Relaxed structures: Fm-3m NiO(100) on P4/nmm LaCuOS(001)

2 cells of NiO(100) on 2 of LaCuOS(001), with [011] along [110]; the film is strained by −4.4% and −4.5% in the plane and +2.6% along its normal. The learned potential PET-MAD placed the film on the substrate, for up to three pairs of terminations. DFT then relaxed up to 6 Å on each side of the interface, with the rest of the substrate held and the rest of the film rigid, and the same atoms of each slab alone.

The interface (12 Cu, 12 La, 36 Ni, 48 O and 12 S atoms), relaxed in r2SCAN+rVV10:
120
Lattice="3.9645 3.9645 0 -3.9645 3.9645 0 0 0 57.6" pbc="T T F"
Cu -0.006 3.955 6.834
Cu -0.006 7.919 6.834
S 0.002 1.972 7.618
S 0.002 5.936 7.618
La -1.98 3.966 9.37
La 1.984 3.966 9.37
O -1.981 1.983 10.627
O -3.962 3.965 10.609
O 0.003 3.965 10.609
O -1.981 5.948 10.627
La 0.002 1.982 11.888
La 0.002 5.947 11.888
S -1.982 3.965 13.481
S 1.982 3.965 13.481
Cu 0 0 14.829
Cu -1.982 1.982 14.829
Cu 1.982 1.982 14.829
Cu 0 3.965 14.829
S 0 1.982 16.177
S 0 5.947 16.177
La -1.982 3.965 17.795
La 1.982 3.965 17.795
O 0 0 19.061
O -1.982 1.982 19.061
O 1.982 1.982 19.061
O 0 3.965 19.061
La 0 1.982 20.327
La 0 5.947 20.327
S -1.982 3.965 21.945
S 1.982 3.965 21.945
Cu 0 0 23.293
Cu -1.982 1.982 23.293
Cu 1.982 1.982 23.293
Cu 0 3.965 23.293
S 0 1.982 24.641
S 0 5.947 24.641
La -1.983 3.964 26.272
La 1.981 3.964 26.272
O -0.001 3.964 27.53
O 3.963 3.964 27.53
O 1.981 1.981 27.552
O 1.981 5.946 27.552
La -0.001 1.982 28.813
La -0.001 5.946 28.813
S -1.982 3.961 30.529
S 1.982 3.961 30.529
Cu -1.984 5.943 31.466
Cu 1.981 5.943 31.466
Ni -1.978 3.961 33.433
Ni 1.986 3.961 33.432
O -1.977 1.978 33.544
O -1.977 5.942 33.544
Ni 0.007 1.975 33.574
O -3.96 3.959 33.592
O 0.005 3.959 33.592
Ni 0.007 5.939 33.574
Ni 0.001 0.001 35.654
Ni -1.982 1.982 35.674
O -0.002 1.984 35.67
Ni 1.982 1.982 35.674
O -1.982 3.965 35.662
Ni 0.001 3.966 35.654
O 1.982 3.965 35.662
O -0.002 5.949 35.67
O -0.005 0.005 37.814
Ni -0.006 1.988 37.808
O 1.976 1.987 37.807
Ni -1.988 3.969 37.798
O -0.005 3.97 37.814
Ni 1.977 3.969 37.798
Ni -0.006 5.952 37.808
O 1.976 5.951 37.807
Ni -0.012 0.012 39.941
Ni -1.994 1.994 39.941
O -0.012 1.994 39.941
Ni 1.97 1.994 39.941
O -1.994 3.977 39.941
Ni -0.012 3.977 39.941
O 1.97 3.977 39.941
O -0.012 5.959 39.941
O -0.015 0.016 42.069
O -1.998 1.998 42.069
Ni -0.015 1.998 42.069
O 1.967 1.998 42.069
Ni -1.998 3.98 42.069
O -0.015 3.98 42.069
Ni 1.967 3.98 42.069
Ni -0.015 5.962 42.069
Ni -0.019 0.019 44.198
Ni -2.001 2.001 44.198
O -0.019 2.001 44.198
Ni 1.964 2.001 44.198
O -2.001 3.983 44.198
Ni -0.019 3.983 44.198
O 1.964 3.983 44.198
O -0.019 5.966 44.198
O 1.963 1.999 46.343
O -0.02 3.983 46.341
O 3.946 3.982 46.343
O 1.963 5.966 46.341
Ni -0.019 2 46.363
Ni -2.001 3.982 46.363
Ni 1.963 3.982 46.363
Ni -0.019 5.964 46.363
O -0.019 1.998 48.5
Ni 1.964 1.998 48.521
O -2 3.981 48.5
Ni -0.018 3.98 48.519
O 1.963 3.981 48.5
Ni 3.947 3.981 48.521
O -0.018 5.963 48.5
Ni 1.964 5.962 48.519
Ni -0.022 1.997 50.679
O 1.96 1.998 50.687
Ni -2.005 3.98 50.68
O -0.021 3.98 50.684
Ni 1.961 3.98 50.679
O 3.942 3.98 50.687
Ni -0.022 5.962 50.68
O 1.961 5.962 50.684

The strained slab of Fm-3m NiO(100) alone (36 Ni and 36 O atoms), relaxed in r2SCAN+rVV10:
72
Lattice="3.9645 3.9645 0 -3.9645 3.9645 0 0 0 30.24" pbc="T T F"
O -1.973 1.973 6.575
Ni 0.011 1.971 6.586
O -3.956 3.956 6.575
Ni -1.971 3.953 6.586
O 0.009 3.956 6.575
Ni 1.993 3.953 6.586
O -1.973 5.938 6.575
Ni 0.011 5.936 6.586
Ni 0 0.001 8.683
Ni -1.982 1.983 8.683
O 0 1.983 8.698
Ni 1.982 1.983 8.683
O -1.982 3.966 8.698
Ni 0 3.965 8.683
O 1.982 3.966 8.698
O 0 5.948 8.698
O 0.001 0.001 10.845
O -1.981 1.984 10.845
Ni 0.001 1.984 10.839
O 1.983 1.984 10.845
Ni -1.982 3.966 10.839
O 0.001 3.966 10.845
Ni 1.983 3.966 10.839
Ni 0.001 5.948 10.839
Ni 0.002 0.002 12.991
Ni -1.981 1.984 12.991
O 0.002 1.984 12.991
Ni 1.984 1.984 12.991
O -1.981 3.967 12.991
Ni 0.002 3.967 12.991
O 1.984 3.967 12.991
O 0.002 5.949 12.991
O -0.002 0.005 15.119
O -1.984 1.988 15.119
Ni -0.002 1.988 15.119
O 1.98 1.988 15.119
Ni -1.984 3.97 15.119
O -0.002 3.97 15.119
Ni 1.98 3.97 15.119
Ni -0.002 5.952 15.119
Ni -0.005 0.009 17.247
Ni -1.987 1.991 17.247
O -0.005 1.991 17.247
Ni 1.977 1.991 17.247
O -1.987 3.974 17.247
Ni -0.005 3.974 17.247
O 1.977 3.974 17.247
O -0.005 5.956 17.247
O -0.006 0.007 19.393
O -1.988 1.991 19.391
Ni -0.006 1.99 19.413
O 1.977 1.989 19.393
Ni -1.988 3.972 19.413
O -0.006 3.973 19.391
Ni 1.977 3.972 19.413
Ni -0.006 5.954 19.413
Ni -0.004 0.006 21.571
Ni -1.987 1.987 21.569
O -0.005 1.988 21.55
Ni 1.978 1.988 21.571
O -1.986 3.971 21.55
Ni -0.005 3.97 21.569
O 1.977 3.971 21.55
O -0.004 5.953 21.55
Ni -0.008 1.987 23.729
O 1.973 1.988 23.736
Ni -1.991 3.97 23.729
O -0.008 3.97 23.734
Ni 1.974 3.97 23.729
O 3.956 3.97 23.736
Ni -0.009 5.952 23.729
O 1.974 5.952 23.734
